Relaxed structures from a DFT study of these cases:
- the reaction Sn* + F* + HCOOH(g) → Sn(HCOO)* + HF(g) at a top Sn atom (originally bonded to 6 F) on SnF4(001)
- the reaction Sn(HCOO)* + 3 F* → Sn vacancy + SnF3(HCOO)(g) at a top Sn atom (originally bonded to 6 F) on SnF4(001)
- the reaction Sn* + 4 F* → Sn vacancy + SnF4(g) at a top Sn atom (originally bonded to 6 F) on SnF4(001)
- the reaction Sn* + 4 F* + HCOOH(g) → Sn vacancy + SnF3(HCOO)(g) + HF(g) at a top Sn atom (originally bonded to 6 F) on SnF4(001)
- the etch reaction SnF4(s) + HCOOH(g) → SnF3(HCOO)(g) + HF(g) of bulk SnF4 (I4/mmm)
- a top Sn atom (originally bonded to 6 F) carrying 1 HCOO (the surface has 1 F fewer) on SnF4(001)

They can include metastable forms and reference structures, such as a clean host or a free molecule. Learned potentials proposed many of the starting structures, and made any amorphous part.

A slab (1 C, 119 F, 1 H, 2 O and 30 Sn atoms), relaxed in r2SCAN+rVV10 with the first 40 atoms held:
153
Lattice="12.8433 0 0 0.0001 12.8432 0 0 0 30" pbc="T T F"
F 6.421 -0.001 6
F 2.568 1.284 6
F 11.558 2.568 6
F 7.705 3.852 6
F 3.853 5.136 6
F 0 6.421 6
F 8.99 7.705 6
F 5.137 8.99 6
F 1.284 10.274 6
F 10.274 11.558 6
Sn 6.421 -0.001 7.871
F 4.495 0.642 7.851
F 10.916 0.641 7.852
Sn 2.568 1.284 7.872
F 0.641 1.926 7.852
F 7.064 1.926 7.851
Sn 11.558 2.568 7.872
F 3.21 3.21 7.852
F 9.632 3.211 7.852
Sn 7.705 3.852 7.872
F 5.779 4.495 7.852
F 12.201 4.494 7.852
Sn 3.852 5.137 7.872
F 1.926 5.779 7.852
F 8.348 5.779 7.852
Sn -0.001 6.421 7.871
F 4.495 7.063 7.851
F 10.916 7.063 7.852
Sn 8.99 7.705 7.872
F 0.642 8.347 7.852
F 7.063 8.348 7.852
Sn 5.137 8.989 7.872
F 3.21 9.632 7.852
F 9.633 9.632 7.852
Sn 1.284 10.274 7.872
F 5.779 10.916 7.852
F 12.201 10.916 7.852
Sn 10.274 11.558 7.872
F 1.927 12.2 7.852
F 8.348 12.2 7.852
F 6.423 0.006 9.76
F 2.57 1.285 9.761
F 8.992 1.292 9.794
F 5.143 2.579 9.794
F 11.555 2.57 9.761
F 1.279 3.857 9.82
F 7.707 3.853 9.76
F 3.858 5.139 9.762
F 10.27 5.132 9.829
F -0.001 6.42 9.761
F 6.419 6.413 9.826
F 2.569 7.7 9.819
F 8.985 7.698 9.762
F 5.137 8.989 9.761
F 11.556 8.989 9.82
F 1.285 10.27 9.761
F 7.703 10.27 9.813
F 3.851 11.552 9.813
F 10.271 11.559 9.761
F 0.004 12.84 9.815
F 4.506 0.638 11.683
F 10.92 0.649 11.687
Sn 8.992 1.281 11.683
F 0.635 1.926 11.708
F 7.074 1.955 11.693
Sn 5.136 2.568 11.683
F 3.214 3.216 11.682
F 9.615 3.211 11.734
Sn 1.285 3.85 11.71
F 5.804 4.484 11.734
F 12.202 4.487 11.716
Sn 10.276 5.135 11.719
F 8.336 5.743 11.74
F 1.936 5.776 11.721
Sn 6.42 6.421 11.715
F 4.496 7.075 11.727
F 10.911 7.064 11.708
Sn 2.565 7.705 11.709
F 0.638 8.345 11.708
F 7.052 8.351 11.702
Sn 11.556 8.989 11.711
F 3.221 9.628 11.709
F 9.626 9.619 11.707
Sn 7.704 10.272 11.703
F 5.785 10.941 11.714
F 12.198 10.914 11.705
Sn 3.85 11.558 11.703
F 1.923 12.196 11.703
F 8.333 12.203 11.685
Sn 12.842 12.841 11.706
F 9.014 1.23 13.57
F 2.568 1.277 13.634
F 5.096 2.54 13.571
F 1.306 3.839 13.597
F 10.28 5.147 13.603
F 6.423 6.461 13.6
F 2.569 7.728 13.596
F 11.558 8.983 13.6
F 7.695 10.272 13.589
F 10.253 11.541 13.631
F 3.851 11.563 13.589
F 12.83 12.837 13.595
F 6.475 0.187 13.679
F 11.54 2.576 13.716
F 3.92 5.101 13.687
F 0.005 6.404 13.678
F 8.967 7.678 13.692
F 1.269 10.278 13.673
F 5.172 9.133 13.773
F 7.641 3.605 13.938
F 4.489 0.456 15.518
Sn 6.584 0.541 15.527
Sn 2.609 1.269 15.523
F 4.384 7.109 15.536
Sn 10.184 11.557 15.519
F 8.203 12.044 15.511
F 10.863 0.637 15.558
F 0.668 1.901 15.591
Sn 11.557 2.564 15.606
F 3.265 3.192 15.566
F 12.342 4.447 15.641
Sn 3.92 5.125 15.578
F 8.359 5.733 15.646
F 1.972 5.771 15.557
Sn 0.037 6.398 15.567
F 10.931 7.02 15.602
Sn 8.987 7.646 15.581
F 0.643 8.348 15.574
F 9.628 9.594 15.565
Sn 1.232 10.288 15.56
F 12.136 10.925 15.596
F 1.884 12.208 15.575
F 9.787 3.543 15.73
F 5.918 4.865 15.708
F 7.046 8.334 15.659
Sn 5.112 8.978 15.652
F 3.197 9.688 15.653
Sn 7.703 3.763 15.822
F 8.202 1.662 15.978
F 5.999 2.415 15.981
O 5.78 10.954 16.079
C 5.933 11.409 17.256
F 2.689 1.243 17.399
F 3.828 5.111 17.45
F 0.052 6.446 17.44
F 1.232 10.298 17.436
F 10.114 11.584 17.395
O 6.327 12.597 17.411
F 11.609 2.447 17.475
F 9.002 7.726 17.455
F 5.044 8.768 17.534
F 7.738 3.902 17.687
H 5.732 10.795 18.135

A slab (1 C, 119 F, 1 H, 2 O and 30 Sn atoms), relaxed in r2SCAN+rVV10 with the first 40 atoms held:
153
Lattice="12.8433 0 0 0.0001 12.8432 0 0 0 30" pbc="T T F"
F 6.421 -0.001 6
F 2.568 1.284 6
F 11.558 2.568 6
F 7.705 3.852 6
F 3.853 5.136 6
F 0 6.421 6
F 8.99 7.705 6
F 5.137 8.99 6
F 1.284 10.274 6
F 10.274 11.558 6
Sn 6.421 -0.001 7.871
F 4.495 0.642 7.851
F 10.916 0.641 7.852
Sn 2.568 1.284 7.872
F 0.641 1.926 7.852
F 7.064 1.926 7.851
Sn 11.558 2.568 7.872
F 3.21 3.21 7.852
F 9.632 3.211 7.852
Sn 7.705 3.852 7.872
F 5.779 4.495 7.852
F 12.201 4.494 7.852
Sn 3.852 5.137 7.872
F 1.926 5.779 7.852
F 8.348 5.779 7.852
Sn -0.001 6.421 7.871
F 4.495 7.063 7.851
F 10.916 7.063 7.852
Sn 8.99 7.705 7.872
F 0.642 8.347 7.852
F 7.063 8.348 7.852
Sn 5.137 8.989 7.872
F 3.21 9.632 7.852
F 9.633 9.632 7.852
Sn 1.284 10.274 7.872
F 5.779 10.916 7.852
F 12.201 10.916 7.852
Sn 10.274 11.558 7.872
F 1.927 12.2 7.852
F 8.348 12.2 7.852
F 6.421 -0.001 9.761
F 2.571 1.278 9.762
F 8.983 1.285 9.812
F 5.132 2.568 9.818
F 11.559 2.566 9.761
F 1.289 3.857 9.82
F 7.702 3.851 9.761
F 3.851 5.137 9.761
F 10.272 5.133 9.815
F 0.002 6.425 9.761
F 6.421 6.424 9.82
F 2.563 7.71 9.829
F 8.991 7.708 9.761
F 5.129 8.994 9.762
F 11.567 8.987 9.794
F 1.285 10.272 9.761
F 7.701 10.277 9.812
F 3.844 11.561 9.826
F 10.281 11.557 9.761
F 0.01 12.837 9.794
Sn -0.001 0.001 11.683
F 4.506 0.641 11.727
F 10.912 0.631 11.682
Sn 8.989 1.286 11.702
F 0.648 1.922 11.682
F 7.059 1.915 11.709
Sn 5.137 2.572 11.708
F 3.207 3.201 11.721
F 9.627 3.214 11.703
Sn 1.281 3.851 11.71
F 5.776 4.498 11.707
F 12.2 4.501 11.708
Sn 10.272 5.138 11.706
F 1.918 5.778 11.716
F 8.346 5.782 11.704
Sn 6.42 6.424 11.711
F 4.496 7.069 11.708
F 10.924 7.059 11.687
Sn 2.566 7.704 11.719
F 0.642 8.364 11.734
F 7.051 8.354 11.706
Sn 11.555 8.988 11.683
F 3.175 9.644 11.74
F 9.635 9.646 11.684
Sn 7.703 10.276 11.703
F 5.782 10.927 11.702
F 12.23 10.905 11.692
Sn 3.853 11.559 11.715
F 1.916 12.176 11.733
F 8.373 12.194 11.713
F 12.814 0.04 13.571
F 8.994 1.285 13.588
F 5.16 2.567 13.596
F 11.553 2.568 13.634
F 1.271 3.83 13.597
F 10.269 5.15 13.594
F 6.415 6.422 13.6
F 2.579 7.7 13.603
F 8.973 7.725 13.631
F 11.505 8.967 13.57
F 7.704 10.284 13.589
F 3.893 11.556 13.6
F 2.532 1.216 13.687
F 7.71 3.868 13.672
F 3.837 5.132 13.677
F 0.008 6.44 13.715
F 5.11 9.012 13.692
F 10.462 11.504 13.678
F 6.565 12.806 13.771
F 1.037 10.338 13.938
F 10.732 0.647 15.516
F 4.542 0.752 15.534
Sn 11.545 2.526 15.523
Sn 8.989 7.795 15.518
F 9.475 9.776 15.51
Sn 10.816 11.394 15.525
Sn 2.557 1.216 15.578
F 0.624 1.87 15.568
F 3.203 3.164 15.555
F 9.641 3.252 15.573
Sn 7.72 3.904 15.559
F 5.78 4.492 15.574
F 12.177 4.468 15.591
Sn 3.83 5.099 15.567
F 1.88 5.638 15.641
F 8.356 5.844 15.598
Sn 12.84 6.422 15.605
F 4.451 7.048 15.602
F 10.913 7.116 15.557
F 7.026 8.351 15.566
Sn 5.078 8.992 15.581
F 3.164 9.621 15.646
Sn 6.411 0.024 15.65
F 7.121 1.939 15.65
F 0.975 8.192 15.729
F 5.767 10.933 15.658
F 2.297 12.061 15.71
Sn 1.195 10.275 15.822
F 11.936 9.776 15.977
F 12.69 11.979 15.979
O 8.388 12.199 16.078
C 8.842 12.047 17.254
F 2.547 1.31 17.45
F 11.516 2.447 17.399
F 7.73 3.901 17.435
F 3.879 5.081 17.44
F 9.017 7.867 17.394
O 10.03 11.653 17.41
F 6.202 0.093 17.532
F 12.722 6.371 17.475
F 5.158 8.978 17.455
F 1.331 10.241 17.687
H 8.227 12.249 18.133

A slab (1 C, 119 F, 1 H, 2 O and 30 Sn atoms), relaxed in r2SCAN+rVV10 with the first 40 atoms held:
153
Lattice="12.8433 0 0 0.0001 12.8432 0 0 0 30" pbc="T T F"
F 6.421 -0.001 6
F 2.568 1.284 6
F 11.558 2.568 6
F 7.705 3.852 6
F 3.853 5.136 6
F 0 6.421 6
F 8.99 7.705 6
F 5.137 8.99 6
F 1.284 10.274 6
F 10.274 11.558 6
Sn 6.421 -0.001 7.871
F 4.495 0.642 7.851
F 10.916 0.641 7.852
Sn 2.568 1.284 7.872
F 0.641 1.926 7.852
F 7.064 1.926 7.851
Sn 11.558 2.568 7.872
F 3.21 3.21 7.852
F 9.632 3.211 7.852
Sn 7.705 3.852 7.872
F 5.779 4.495 7.852
F 12.201 4.494 7.852
Sn 3.852 5.137 7.872
F 1.926 5.779 7.852
F 8.348 5.779 7.852
Sn -0.001 6.421 7.871
F 4.495 7.063 7.851
F 10.916 7.063 7.852
Sn 8.99 7.705 7.872
F 0.642 8.347 7.852
F 7.063 8.348 7.852
Sn 5.137 8.989 7.872
F 3.21 9.632 7.852
F 9.633 9.632 7.852
Sn 1.284 10.274 7.872
F 5.779 10.916 7.852
F 12.201 10.916 7.852
Sn 10.274 11.558 7.872
F 1.927 12.2 7.852
F 8.348 12.2 7.852
F 2.569 1.283 9.762
F 8.992 1.283 9.822
F 5.132 2.553 9.786
F 11.558 2.566 9.761
F 7.703 3.848 9.761
F 1.278 3.854 9.808
F 3.85 5.138 9.761
F 10.272 5.136 9.817
F 0.001 6.421 9.761
F 6.427 6.433 9.799
F 2.57 7.722 9.825
F 8.991 7.706 9.761
F 5.135 8.995 9.762
F 11.578 8.985 9.814
F 1.288 10.278 9.761
F 7.696 10.277 9.789
F 10.273 11.557 9.761
F 0.013 12.837 9.83
F 6.419 12.84 9.761
F 3.859 11.564 9.858
Sn 0.004 -0.001 11.72
F 10.916 0.633 11.709
F 4.498 0.651 11.735
Sn 8.99 1.281 11.712
F 0.636 1.929 11.707
F 7.056 1.908 11.702
Sn 5.139 2.579 11.674
F 3.206 3.213 11.687
F 9.632 3.208 11.71
Sn 1.282 3.856 11.698
F 5.783 4.502 11.652
F 12.197 4.492 11.703
Sn 10.273 5.135 11.708
F 1.923 5.785 11.7
F 8.344 5.767 11.704
Sn 6.422 6.423 11.69
F 4.495 7.066 11.697
F 10.919 7.06 11.706
Sn 2.573 7.711 11.715
F 7.061 8.345 11.691
F 0.647 8.353 11.718
Sn 11.564 8.987 11.704
F 3.209 9.645 11.74
F 9.644 9.629 11.664
Sn 7.717 10.27 11.677
F 5.788 10.914 11.733
F 12.2 10.917 11.717
Sn 3.865 11.565 11.749
F 1.936 12.199 11.743
F 8.335 12.202 11.703
F 2.534 1.29 13.645
F 8.988 1.274 13.6
F 5.14 2.662 13.555
F 1.269 3.863 13.587
F 10.276 5.124 13.597
F 6.408 6.389 13.578
F 2.559 7.706 13.603
F 8.979 7.663 13.65
F 5.107 8.967 13.648
F 11.54 8.992 13.594
F 7.78 10.223 13.557
F 3.889 11.578 13.65
F 12.828 12.842 13.609
F 11.553 2.547 13.679
F 7.696 3.792 13.672
F 3.836 5.17 13.656
F 12.836 6.43 13.663
F 1.274 10.288 13.672
F 10.233 11.565 13.685
F 6.374 12.813 13.732
F 4.582 1.085 15.453
Sn 2.572 1.307 15.535
Sn 3.837 5.146 15.544
Sn 8.955 7.654 15.539
Sn 5.133 8.99 15.538
F 6.186 10.715 15.457
F 10.898 0.622 15.617
F 0.628 1.892 15.612
Sn 11.547 2.552 15.567
F 9.619 3.187 15.6
F 3.044 3.285 15.566
Sn 7.672 3.776 15.56
F 5.747 4.444 15.562
F 12.205 4.484 15.572
F 8.352 5.706 15.572
F 1.923 5.833 15.592
Sn 12.827 6.425 15.551
F 4.465 7.075 15.609
F 10.899 7.059 15.567
F 7 8.168 15.569
F 0.619 8.365 15.591
F 3.201 9.63 15.56
F 9.552 9.611 15.575
Sn 1.263 10.296 15.56
F 12.16 10.912 15.588
Sn 10.202 11.546 15.572
F 1.921 12.225 15.556
Sn 6.28 12.765 15.622
F 7.095 1.829 15.66
F 8.298 12.264 15.672
O 4.498 11.882 16.961
F 2.647 1.286 17.413
F 11.555 2.575 17.44
F 7.648 3.816 17.434
F 3.866 5.12 17.419
F 12.812 6.421 17.425
F 8.967 7.67 17.413
F 5.159 9.058 17.416
F 1.286 10.31 17.433
F 10.234 11.503 17.446
O 6.353 12.812 17.664
C 5.212 12.244 17.901
H 4.933 12.111 18.949

A slab (1 C, 119 F, 1 H, 2 O and 30 Sn atoms), relaxed in r2SCAN+rVV10 with the first 40 atoms held:
153
Lattice="12.8433 0 0 0.0001 12.8432 0 0 0 30" pbc="T T F"
F 6.421 -0.001 6
F 2.568 1.284 6
F 11.558 2.568 6
F 7.705 3.852 6
F 3.853 5.136 6
F 0 6.421 6
F 8.99 7.705 6
F 5.137 8.99 6
F 1.284 10.274 6
F 10.274 11.558 6
Sn 6.421 -0.001 7.871
F 4.495 0.642 7.851
F 10.916 0.641 7.852
Sn 2.568 1.284 7.872
F 0.641 1.926 7.852
F 7.064 1.926 7.851
Sn 11.558 2.568 7.872
F 3.21 3.21 7.852
F 9.632 3.211 7.852
Sn 7.705 3.852 7.872
F 5.779 4.495 7.852
F 12.201 4.494 7.852
Sn 3.852 5.137 7.872
F 1.926 5.779 7.852
F 8.348 5.779 7.852
Sn -0.001 6.421 7.871
F 4.495 7.063 7.851
F 10.916 7.063 7.852
Sn 8.99 7.705 7.872
F 0.642 8.347 7.852
F 7.063 8.348 7.852
Sn 5.137 8.989 7.872
F 3.21 9.632 7.852
F 9.633 9.632 7.852
Sn 1.284 10.274 7.872
F 5.779 10.916 7.852
F 12.201 10.916 7.852
Sn 10.274 11.558 7.872
F 1.927 12.2 7.852
F 8.348 12.2 7.852
F 12.831 0.005 9.799
F 2.573 1.282 9.761
F 8.986 1.274 9.79
F 5.138 2.57 9.822
F 11.557 2.57 9.761
F 1.285 3.85 9.818
F 7.706 3.851 9.761
F 3.855 5.137 9.761
F 10.279 5.156 9.814
F 0 6.423 9.761
F 6.427 6.434 9.83
F 2.566 7.699 9.808
F 8.986 7.709 9.761
F 5.137 8.99 9.762
F 11.542 8.991 9.825
F 1.283 10.272 9.761
F 3.868 11.554 9.787
F 10.269 11.557 9.762
F 6.424 12.84 9.761
F 7.7 10.28 9.858
Sn 12.841 0 11.689
F 4.513 0.634 11.703
F 10.918 0.639 11.691
Sn 8.994 1.295 11.678
F 0.653 1.923 11.705
F 7.062 1.913 11.704
Sn 5.139 2.568 11.713
F 3.213 3.21 11.71
F 9.635 3.222 11.665
Sn 1.285 3.851 11.708
F 5.787 4.495 11.71
F 12.204 4.498 11.707
Sn 10.276 5.142 11.704
F 1.929 5.775 11.704
F 8.347 5.778 11.717
Sn 6.421 6.426 11.72
F 4.491 7.057 11.707
F 10.91 7.068 11.718
Sn 2.564 7.704 11.698
F 0.635 8.344 11.701
F 7.065 8.357 11.744
Sn 11.553 8.994 11.715
F 3.207 9.627 11.687
F 9.619 9.631 11.74
Sn 7.699 10.287 11.749
F 5.77 10.92 11.736
F 12.198 10.916 11.697
Sn 3.842 11.56 11.675
F 1.918 12.205 11.652
F 8.35 12.21 11.734
F 9.042 1.358 13.558
F 5.146 2.566 13.601
F 11.601 2.558 13.65
F 1.297 3.855 13.598
F 10.271 5.119 13.595
F 6.422 6.407 13.609
F 2.558 7.691 13.587
F 5.131 8.954 13.644
F 11.557 8.981 13.604
F 7.686 10.31 13.649
F 10.298 11.528 13.647
F 3.758 11.561 13.555
F 0.031 12.829 13.578
F 2.63 1.274 13.672
F 7.698 3.811 13.686
F 3.873 5.132 13.68
F 12.834 6.414 13.664
F 8.976 7.697 13.673
F 1.249 10.258 13.656
F 6.451 12.796 13.734
Sn 11.611 2.534 15.539
Sn 5.112 8.993 15.534
Sn 1.275 10.259 15.544
F 5.335 11.004 15.452
Sn 10.275 11.555 15.538
F 8.55 12.609 15.457
F 11.097 0.578 15.569
Sn 2.645 1.251 15.56
F 0.714 1.93 15.571
F 9.653 3.131 15.575
F 3.235 3.197 15.601
Sn 7.718 3.78 15.573
F 5.799 4.476 15.618
F 12.204 4.478 15.568
Sn 3.869 5.125 15.568
F 8.351 5.739 15.589
F 1.937 5.783 15.574
Sn 12.838 6.406 15.553
F 4.528 7.05 15.613
F 10.899 7.041 15.593
Sn 8.967 7.685 15.561
F 0.588 8.345 15.592
F 7.039 8.345 15.557
F 3.135 9.465 15.564
F 9.632 9.624 15.561
F 12.188 10.887 15.611
F 1.976 12.169 15.562
Sn 6.499 12.7 15.624
F 4.592 0.672 15.663
F 6.999 1.876 15.673
O 7.378 10.926 16.958
F 2.601 1.227 17.435
F 11.595 2.545 17.413
F 7.762 3.81 17.447
F 3.845 5.134 17.442
F 0 6.391 17.426
F 8.952 7.711 17.434
F 5.135 9.07 17.413
F 1.302 10.287 17.419
F 10.204 11.581 17.416
O 6.454 12.78 17.668
C 7.021 11.64 17.901
H 7.159 11.358 18.947

A molecule (1 C, 3 F, 1 H, 2 O and 1 Sn atoms), relaxed in r2SCAN+rVV10:
8
pbc="F F F"
Sn 0.931 0.231 0.02
F 1.227 1.154 1.643
F 1.901 -1.378 -0.195
F 1.781 1.366 -1.235
O -0.8 -0.844 0.863
C -1.503 -0.359 -0.053
O -0.968 0.414 -0.915
H -2.569 -0.585 -0.128
